Relaxed point defects in Ca2GaSbO6 (R3)

Each is one defect in a periodic cell, named by the atoms that it adds and removes. Nearby atoms may have rearranged, and its site needn't be the most stable one. Unless it was free, the lattice is the bulk crystal's, which may come from another functional.

One interstitial H atom (Ca12Ga6HO36Sb6, charge +1), loosely relaxed in r2SCAN+rVV10:
61
Lattice="-7.9928 1.5382 5.0506 -7.9928 -1.5382 -5.0506 -2.6643 -7.6911 5.0506" pbc="T T T"
O -9.782 -1.289 -3.711
Ga -8.149 -1.608 -2.816
O -9.096 -5.928 -1.404
O -8.517 -2.998 -1.413
O -11.738 -1.33 -1.415
O -6.123 -1.113 -1.002
Ca -5.349 -3.244 -0.506
Ca -10.654 -3.113 -0.527
H -5.62 -0.9 -0.164
Ca -2.691 -1.569 0.332
Ca -10.61 -6.188 0.433
Ca -13.293 -1.54 0.404
Ca -8.074 -1.535 0.447
O -7.438 -6.198 1.318
O -10.116 -1.619 1.348
O -4.749 -1.58 1.321
O -12.668 -6.25 1.408
O -15.04 -4.361 1.376
O -9.717 -4.323 1.367
O -4.386 -4.337 1.367
O -12.256 -3.3 1.378
O -6.909 -3.251 1.357
O -15.344 -1.627 1.399
O -12.388 0.3 1.403
O -7.026 0.276 1.378
O -9.585 -7.976 1.578
Ga -13.327 -4.638 2.321
Ga -8.012 -4.564 2.305
Ga -2.678 -4.624 2.325
Ga -10.655 -0.001 2.307
Ga -5.336 0.022 2.35
Sb -13.342 -7.698 2.637
Sb -7.929 -7.608 2.626
Sb -15.991 -3.106 2.63
Sb -10.69 -3.07 2.624
Sb -5.336 -3.063 2.613
O -11.634 -8.033 3.604
O -6.235 -7.873 3.584
O -8.593 -6.049 3.614
O -6.435 -4.364 3.61
O -14.345 -3.44 3.647
O -3.667 -3.379 3.628
O -8.998 -3.307 3.612
O -11.314 -1.461 3.605
O -5.907 -1.473 3.621
O -9.07 0.187 3.611
O -13.9 -6.12 3.661
O -3.254 -6.113 3.654
O -11.755 -4.373 3.655
Ca -15.977 -6.158 4.513
Ca -10.674 -6.173 4.513
Ca -7.962 -1.537 4.547
Ca -5.316 -6.076 4.563
Ca -8.034 -4.603 5.429
Ca -13.318 -4.665 5.476
O -12.212 -6.392 6.402
O -10.066 -4.696 6.428
O -9.577 -1.719 6.445
O -6.93 -6.31 6.453
Sb -10.662 -6.162 7.681
O -8.996 -6.439 8.713

One interstitial H atom (Ca12Ga6HO36Sb6, atomic moments summing to 0.9 μB), loosely relaxed in r2SCAN+rVV10:
61
Lattice="-7.9928 1.5382 5.0506 -7.9928 -1.5382 -5.0506 -2.6643 -7.6911 5.0506" pbc="T T T"
O -9.806 -1.303 -3.718
Ga -8.147 -1.596 -2.849
O -9.109 -5.924 -1.409
O -8.557 -2.997 -1.431
O -11.722 -1.334 -1.424
O -6.252 -1.21 -0.872
Ca -5.365 -3.25 -0.468
Ca -10.669 -3.116 -0.522
H -5.734 -0.919 -0.078
Ca -2.682 -1.574 0.294
Ca -10.616 -6.187 0.428
Ca -13.267 -1.491 0.421
Ca -8.109 -1.533 0.469
O -12.258 0.348 1.249
O -7.439 -6.132 1.302
O -10.148 -1.628 1.339
O -9.647 -8.018 1.414
O -12.671 -6.245 1.401
O -15.047 -4.368 1.392
O -4.404 -4.365 1.392
O -9.738 -4.311 1.369
O -12.281 -3.297 1.387
O -6.915 -3.219 1.4
O -15.33 -1.641 1.406
O -4.692 -1.603 1.373
O -6.994 0.27 1.383
Ga -13.336 -4.639 2.327
Ga -8.024 -4.554 2.317
Ga -2.679 -4.631 2.325
Ga -10.647 0.012 2.279
Ga -5.312 0.014 2.356
Sb -13.339 -7.698 2.627
Sb -7.93 -7.621 2.621
Sb -15.999 -3.102 2.636
Sb -10.708 -3.063 2.629
Sb -5.33 -3.062 2.638
O -11.63 -8.022 3.582
O -6.114 -7.898 3.57
O -13.91 -6.116 3.639
O -3.262 -6.128 3.641
O -8.61 -5.947 3.631
O -3.66 -3.392 3.639
O -9.009 -3.253 3.604
O -11.351 -1.461 3.591
O -9.014 0.137 3.582
O -11.758 -4.384 3.661
O -6.431 -4.333 3.651
O -14.355 -3.441 3.66
O -5.876 -1.463 3.652
Ca -10.649 -6.186 4.511
Ca -15.984 -6.138 4.539
Ca -5.324 -6.079 4.556
Ca -7.926 -1.548 4.564
Ca -8.036 -4.598 5.432
Ca -13.328 -4.705 5.489
O -12.157 -6.409 6.378
O -6.928 -6.311 6.445
O -10.055 -4.692 6.431
O -9.576 -1.727 6.434
Sb -10.638 -6.172 7.68
O -8.964 -6.428 8.702

One interstitial H atom (Ca12Ga6HO36Sb6, charge -1), loosely relaxed in r2SCAN+rVV10:
61
Lattice="-7.9928 1.5382 5.0506 -7.9928 -1.5382 -5.0506 -2.6643 -7.6911 5.0506" pbc="T T T"
O -9.65 -1.179 -3.729
Ga -8.009 -1.609 -2.755
O -8.955 -3.077 -1.554
O -9.162 -5.961 -1.395
O -11.659 -1.274 -1.419
O -6.735 -2.019 -1.263
H -6.116 -1.245 -1.179
Ca -10.889 -3.151 -0.463
Ca -5.259 -3.411 -0.372
Ca -2.56 -1.456 0.296
Ca -8.132 -1.52 0.449
Ca -10.512 -6.251 0.523
Ca -13.312 -1.293 0.52
O -9.49 -8.101 1.346
O -10.188 -1.601 1.325
O -6.871 0.227 1.337
O -7.516 -6.083 1.386
O -9.841 -4.276 1.433
O -15.424 -1.703 1.361
O -4.579 -1.696 1.411
O -12.593 -6.135 1.482
O -4.493 -4.515 1.536
O -15.093 -4.398 1.462
O -12.396 -3.163 1.491
O -6.935 -3.177 1.475
Ga -5.2 -0.014 2.318
Ga -10.576 0.07 2.274
Ga -2.699 -4.696 2.361
Ga -13.396 -4.572 2.415
Ga -8.093 -4.474 2.379
Sb -13.243 -7.667 2.634
Sb -16.114 -3.094 2.649
Sb -7.822 -7.55 2.728
Sb -5.33 -3.071 2.688
Sb -10.765 -2.961 2.663
O -5.826 -7.652 3.428
O -8.899 0.058 3.543
O -11.532 -7.94 3.595
O -8.664 -5.826 3.645
O -9.074 -3.171 3.624
O -11.363 -1.302 3.588
O -3.153 -6.215 3.66
O -13.86 -6.103 3.67
O -14.503 -3.461 3.747
O -3.727 -3.536 3.748
O -5.744 -1.431 3.705
O -11.859 -4.175 3.791
O -6.5 -4.23 3.753
Ca -15.968 -6.098 4.525
Ca -10.693 -6.027 4.472
Ca -5.177 -5.9 4.561
Ca -7.826 -1.619 4.588
Ca -8.016 -4.643 5.488
Ca -13.415 -4.86 5.643
O -14.787 -7.148 6.267
O -12.019 -6.485 6.321
O -6.808 -6.326 6.409
O -10.034 -4.72 6.424
O -9.657 -1.81 6.4
Sb -10.543 -6.232 7.657
O -8.858 -6.424 8.655
